Relaxed surfaces of ZnGa11N12 (P31m)

Miller indices refer to the conventional cell with roughly a = 5.5 Å, c = 10.4 Å. A slab's termination, or an adsorbate's site, needn't be the most stable one. Unless it was free, the lattice is the bulk crystal's, which may come from another functional.

A (11-20) slab with F added as an adsorbate (FGa44N48Zn4), relaxed in RPBE with the first 48 atoms held:
97
Lattice="9.7395 0 0 0 10.5983 0 0 0 23.34" pbc="T T F"
N 3.242 7.275 5.74
N 6.498 7.275 5.74
N 0 2.018 5.77
N 3.249 1.997 5.762
N 6.49 1.997 5.762
N 0 7.297 5.769
Zn 0 0.099 5.921
Ga 3.258 0.151 5.988
Ga 6.482 0.151 5.988
Ga 0 5.47 5.996
Ga 3.246 5.455 5.982
Ga 6.494 5.455 5.982
Ga 4.87 7.935 6.539
N 4.87 9.886 6.488
Ga 1.623 2.618 6.571
Ga 4.87 2.619 6.593
Ga 8.117 2.618 6.571
N 1.624 4.616 6.606
N 4.87 4.617 6.6
N 8.115 4.616 6.606
Ga 1.634 7.95 6.571
Ga 8.106 7.95 6.571
N 1.674 9.91 6.635
N 8.065 9.91 6.635
Ga 1.623 0.006 8.532
Zn 4.87 0.008 8.532
Ga 8.116 0.006 8.532
N 1.623 2.001 8.532
N 8.116 2.001 8.532
N 4.87 2.06 8.532
Ga 1.623 5.299 8.532
Ga 4.87 5.298 8.532
Ga 8.116 5.299 8.532
N 1.623 7.286 8.532
N 4.87 7.297 8.532
N 8.116 7.286 8.532
N 0 9.925 9.412
Ga 0 2.652 9.477
Ga 3.254 2.652 9.465
Ga 6.486 2.652 9.465
N 0 4.655 9.464
N 3.243 4.655 9.471
N 6.497 4.655 9.471
Ga 0 7.957 9.464
Ga 3.243 7.957 9.471
Ga 6.497 7.957 9.471
N 3.198 9.925 9.497
N 6.542 9.925 9.497
Zn 9.728 0.006 11.347
Ga 3.235 10.592 11.347
Ga 6.513 10.591 11.35
N 3.242 1.998 11.354
N 6.497 1.998 11.352
N 9.737 2.059 11.352
Ga 3.246 5.304 11.362
Ga 6.492 5.309 11.361
Ga 9.737 5.309 11.361
N 0.005 7.307 11.358
N 3.244 7.286 11.354
N 6.488 7.293 11.36
Ga 1.612 2.688 12.223
Ga 4.871 2.674 12.238
Ga 8.121 2.685 12.228
Ga 8.112 7.975 12.242
N 4.873 9.93 12.229
N 1.623 4.67 12.278
N 4.871 4.661 12.268
N 8.111 4.671 12.28
Ga 1.643 7.96 12.28
Ga 4.851 7.951 12.267
N 1.673 9.93 12.328
N 8.069 9.936 12.344
Ga 1.567 0.012 14.222
N 1.609 1.989 14.182
N 4.875 2.024 14.162
N 8.111 1.987 14.189
Ga 4.874 5.313 14.247
N 1.617 7.282 14.182
N 4.854 7.289 14.173
N 8.121 7.276 14.192
Zn 4.879 10.582 14.213
Ga 8.123 0.002 14.254
Ga 1.605 5.314 14.254
Ga 8.117 5.299 14.252
Ga 3.252 2.817 14.774
Ga 6.481 2.838 14.796
Ga 9.731 2.834 14.806
Ga 0.008 8.115 14.813
Ga 6.477 8.091 14.805
N 3.204 9.9 14.864
N 3.238 4.645 14.999
N 6.495 4.667 15.054
N 9.733 4.655 15.061
Ga 3.234 7.992 15.104
N 6.521 9.93 15.062
N 9.729 9.951 15.083
F 3.271 7.539 16.853

A (11-20) slab with F added as an adsorbate (FGa44N48Zn4), relaxed in RPBE with the first 48 atoms held:
97
Lattice="9.7395 0 0 0 10.5983 0 0 0 23.34" pbc="T T F"
N 3.206 9.913 5.747
N 6.533 9.913 5.747
N 0 4.632 5.764
N 3.241 4.657 5.759
N 6.498 4.657 5.759
N 0 9.937 5.77
Ga 0 2.807 6.012
Ga 3.254 2.827 6.015
Ga 6.485 2.827 6.015
Ga 0 8.107 6.016
Ga 3.24 8.089 6.01
Ga 6.499 8.089 6.01
N 1.628 1.963 6.627
N 4.87 2.012 6.64
N 8.112 1.963 6.627
Ga 1.618 5.262 6.594
Ga 4.87 5.263 6.596
Ga 8.121 5.262 6.594
N 1.614 7.247 6.632
N 8.125 7.247 6.632
N 4.87 7.259 6.631
Ga 1.618 10.571 6.607
Zn 4.87 10.579 6.567
Ga 8.122 10.571 6.607
N 1.672 9.925 8.532
N 8.067 9.925 8.532
Ga 1.616 2.652 8.564
Ga 4.87 2.652 8.551
Ga 8.124 2.652 8.564
N 1.627 4.655 8.558
N 4.87 4.655 8.564
N 8.112 4.655 8.558
Ga 1.627 7.957 8.557
Ga 4.87 7.957 8.564
Ga 8.112 7.957 8.557
N 4.87 9.925 8.616
Zn 0 0.008 9.497
Ga 3.246 0.006 9.497
Ga 6.493 0.006 9.497
N 3.246 2.001 9.497
N 6.493 2.001 9.497
N 0 2.06 9.497
Ga 0 5.298 9.497
Ga 3.246 5.299 9.497
Ga 6.493 5.299 9.497
N 0 7.297 9.497
N 3.246 7.286 9.497
N 6.493 7.286 9.497
N 3.2 9.936 11.345
N 6.539 9.936 11.345
Ga 0 2.654 11.374
Ga 3.256 2.661 11.394
Ga 6.484 2.661 11.394
N 0 4.656 11.383
N 3.237 4.663 11.383
N 6.503 4.663 11.383
Ga 0 7.968 11.39
Ga 3.251 7.972 11.385
Ga 6.488 7.972 11.385
N 0 9.931 11.431
Ga 1.62 0.009 12.288
Zn 4.87 0.023 12.279
Ga 8.119 0.009 12.288
N 1.621 2.007 12.301
N 8.119 2.007 12.301
N 4.87 2.077 12.311
Ga 1.605 5.32 12.3
Ga 4.87 5.33 12.265
Ga 8.134 5.32 12.3
N 1.626 7.298 12.289
N 4.87 7.316 12.313
N 8.114 7.298 12.289
Ga 4.87 2.654 14.245
N 4.87 4.643 14.219
N 1.613 4.651 14.198
N 8.126 4.651 14.198
Ga 1.65 7.958 14.242
Ga 8.089 7.958 14.242
N 1.681 9.917 14.19
N 8.058 9.917 14.19
Ga 1.634 2.674 14.256
Ga 8.106 2.674 14.256
Ga 4.87 7.949 14.312
N 4.87 9.901 14.344
Ga 3.258 0.164 14.838
Ga 6.481 0.164 14.838
Ga 3.231 5.449 14.841
Ga 6.508 5.449 14.841
Zn 0 0.086 14.889
N 0 7.267 14.915
N 0 2.003 14.979
N 3.248 2.01 15.051
N 6.491 2.01 15.051
Ga 0 5.363 15.145
N 3.241 7.279 15.08
N 6.498 7.279 15.08
F 0 4.78 16.857

A (11-20) slab with F added as an adsorbate (FGa44N48Zn4), relaxed in RPBE with the first 48 atoms held:
97
Lattice="9.7395 0 0 0 10.5983 0 0 0 23.34" pbc="T T F"
N 3.206 9.913 5.747
N 6.533 9.913 5.747
N 0 4.632 5.764
N 3.241 4.657 5.759
N 6.498 4.657 5.759
N 0 9.937 5.77
Ga 0 2.807 6.012
Ga 3.254 2.827 6.015
Ga 6.485 2.827 6.015
Ga 0 8.107 6.016
Ga 3.24 8.089 6.01
Ga 6.499 8.089 6.01
N 1.628 1.963 6.627
N 4.87 2.012 6.64
N 8.112 1.963 6.627
Ga 1.618 5.262 6.594
Ga 4.87 5.263 6.596
Ga 8.121 5.262 6.594
N 1.614 7.247 6.632
N 8.125 7.247 6.632
N 4.87 7.259 6.631
Ga 1.618 10.571 6.607
Zn 4.87 10.579 6.567
Ga 8.122 10.571 6.607
N 1.672 9.925 8.532
N 8.067 9.925 8.532
Ga 1.616 2.652 8.564
Ga 4.87 2.652 8.551
Ga 8.124 2.652 8.564
N 1.627 4.655 8.558
N 4.87 4.655 8.564
N 8.112 4.655 8.558
Ga 1.627 7.957 8.557
Ga 4.87 7.957 8.564
Ga 8.112 7.957 8.557
N 4.87 9.925 8.616
Zn 0 0.008 9.497
Ga 3.246 0.006 9.497
Ga 6.493 0.006 9.497
N 3.246 2.001 9.497
N 6.493 2.001 9.497
N 0 2.06 9.497
Ga 0 5.298 9.497
Ga 3.246 5.299 9.497
Ga 6.493 5.299 9.497
N 0 7.297 9.497
N 3.246 7.286 9.497
N 6.493 7.286 9.497
N 3.2 9.938 11.348
N 6.539 9.938 11.348
Ga 3.259 2.646 11.393
Ga 6.481 2.646 11.393
Ga 0 2.655 11.366
N 0 4.659 11.389
N 3.242 4.655 11.384
N 6.498 4.655 11.384
Ga 0 7.97 11.396
Ga 3.248 7.975 11.389
Ga 6.491 7.975 11.389
N 0 9.932 11.434
Ga 1.621 0.003 12.288
Zn 4.87 0.025 12.286
Ga 8.119 0.003 12.288
N 1.609 2.008 12.315
N 8.131 2.008 12.315
N 4.87 2.079 12.324
Ga 1.625 5.344 12.255
Ga 4.87 5.336 12.264
Ga 8.115 5.344 12.255
N 1.627 7.308 12.306
N 4.87 7.319 12.32
N 8.112 7.308 12.306
Ga 1.697 2.67 14.206
Ga 8.043 2.67 14.206
N 1.625 4.644 14.205
N 4.87 4.643 14.217
N 8.115 4.644 14.205
N 1.682 9.93 14.203
N 8.058 9.93 14.203
Ga 4.87 2.649 14.264
Ga 1.641 7.968 14.276
Ga 4.87 7.959 14.325
Ga 8.099 7.968 14.276
N 4.87 9.91 14.355
Ga 3.262 0.179 14.849
Ga 6.477 0.179 14.849
Ga 0 5.493 14.823
Ga 3.249 5.477 14.84
Ga 6.491 5.477 14.84
Zn 0 0.045 14.908
N 3.249 2.023 15.098
N 6.491 2.023 15.097
N 0 2.058 15.054
N 0 7.319 15.064
N 3.241 7.294 15.108
N 6.498 7.294 15.108
F 0 2.623 16.435
